Relaxed structures: Si/Si0.46875Ge0.53125 on Si0.75Ge0.25(110)

Each layer is strained to the substrate's lattice, and an alloy is one quasirandom cell.

A superlattice of the two layers (Ge34Si94), relaxed in r2SCAN:
128
Lattice="7.7584 0 0 0 10.972 0 0 0 31.0314" pbc="T T T"
Si 3.871 5.481 0.949
Si 1.941 9.598 0.939
Si 1.938 4.114 0.959
Si 5.819 4.141 0.978
Si 0.007 5.47 0.976
Si 5.819 9.626 0.971
Si 0.009 10.97 0.952
Si 3.872 10.957 0.98
Si 0.002 1.377 2.864
Si 3.877 1.378 2.875
Si 1.94 2.735 2.867
Si 5.818 2.736 2.866
Si 0.002 6.869 2.868
Si 3.878 6.868 2.856
Si 1.939 8.225 2.858
Si 5.82 8.227 2.864
Si 1.94 4.124 4.771
Si 5.819 4.12 4.774
Si -0.001 5.483 4.776
Si 3.88 5.483 4.768
Si 1.94 9.608 4.77
Si 5.819 9.606 4.776
Si -0.001 10.968 4.772
Si 3.88 10.967 4.78
Si 0 1.379 6.68
Si 3.879 1.379 6.687
Si 1.94 2.741 6.681
Si 5.819 2.74 6.684
Si 0 6.863 6.687
Si 3.879 6.863 6.681
Si 1.94 8.224 6.681
Si 5.819 8.224 6.684
Si 1.94 4.121 8.591
Si 5.819 4.122 8.593
Si 0.001 5.483 8.6
Si 3.879 5.483 8.594
Si 1.94 9.606 8.592
Si 5.819 9.607 8.591
Si 0.001 10.967 8.588
Si 3.879 10.968 8.594
Si 0 1.375 10.497
Si 3.879 1.376 10.504
Si 1.939 2.736 10.497
Si 5.819 2.736 10.499
Si 0 6.867 10.512
Si 3.88 6.867 10.505
Si 1.94 8.227 10.507
Si 5.819 8.227 10.501
Si 1.94 4.126 12.4
Si 5.819 4.123 12.403
Si 0 5.479 12.42
Si 3.88 5.477 12.411
Si 1.94 9.609 12.42
Si 5.819 9.608 12.41
Si 0 10.966 12.406
Si 3.88 10.967 12.415
Si 0.002 1.4 14.291
Si 3.878 1.397 14.305
Si 1.939 2.741 14.296
Si 5.819 2.741 14.303
Si 0 6.861 14.333
Si 3.879 6.861 14.319
Si 1.941 8.205 14.313
Si 5.817 8.204 14.298
Ge 0.004 0.026 16.243
Ge 1.94 4.137 16.244
Ge 5.819 4.143 16.25
Ge 3.874 0.039 16.275
Si 0.005 5.534 16.28
Si 3.876 5.524 16.252
Ge 1.939 9.549 16.294
Ge 5.817 9.569 16.255
Si 3.876 1.371 18.249
Ge 0.001 1.371 18.261
Ge 1.969 2.775 18.272
Ge 5.788 2.776 18.273
Si 0.029 6.819 18.256
Ge 3.85 6.819 18.269
Si 1.913 8.209 18.282
Ge 5.848 8.21 18.275
Si 1.938 4.126 20.242
Si 5.818 4.162 20.215
Si 0.012 5.469 20.189
Si 1.94 9.538 20.22
Si 5.819 9.589 20.216
Ge 3.867 10.943 20.18
Si 3.867 5.468 20.253
Ge 0.013 10.942 20.251
Si 0.029 1.391 22.17
Ge 3.851 1.39 22.163
Si 1.912 2.768 22.156
Ge 5.85 2.771 22.152
Ge 0.026 6.83 22.167
Si 3.852 6.829 22.173
Si 1.967 8.21 22.158
Ge 5.787 8.212 22.153
Ge 0.014 0.029 24.124
Ge 1.939 4.127 24.129
Si 3.867 5.52 24.123
Ge 3.866 0.029 24.18
Ge 5.818 4.162 24.154
Si 0.012 5.52 24.172
Ge 1.94 9.538 24.155
Ge 5.819 9.588 24.153
Ge 0.004 1.371 26.146
Si 3.874 1.373 26.139
Si 0.031 6.819 26.131
Ge 3.848 6.82 26.137
Ge 1.969 2.775 26.161
Ge 5.787 2.774 26.16
Si 1.912 8.207 26.15
Ge 5.85 8.207 26.158
Si 1.939 4.124 28.132
Si 5.818 4.158 28.105
Si 0.011 5.472 28.064
Si 3.867 5.474 28.128
Si 1.94 9.538 28.087
Si 5.819 9.586 28.101
Ge 0.012 10.943 28.135
Ge 3.868 10.943 28.064
Ge 0.025 6.834 30.038
Si 1.966 8.23 30.043
Si 0.027 1.371 30.076
Ge 3.852 1.372 30.063
Si 1.912 2.767 30.057
Ge 5.849 2.77 30.051
Si 3.853 6.834 30.051
Ge 5.789 8.233 30.058
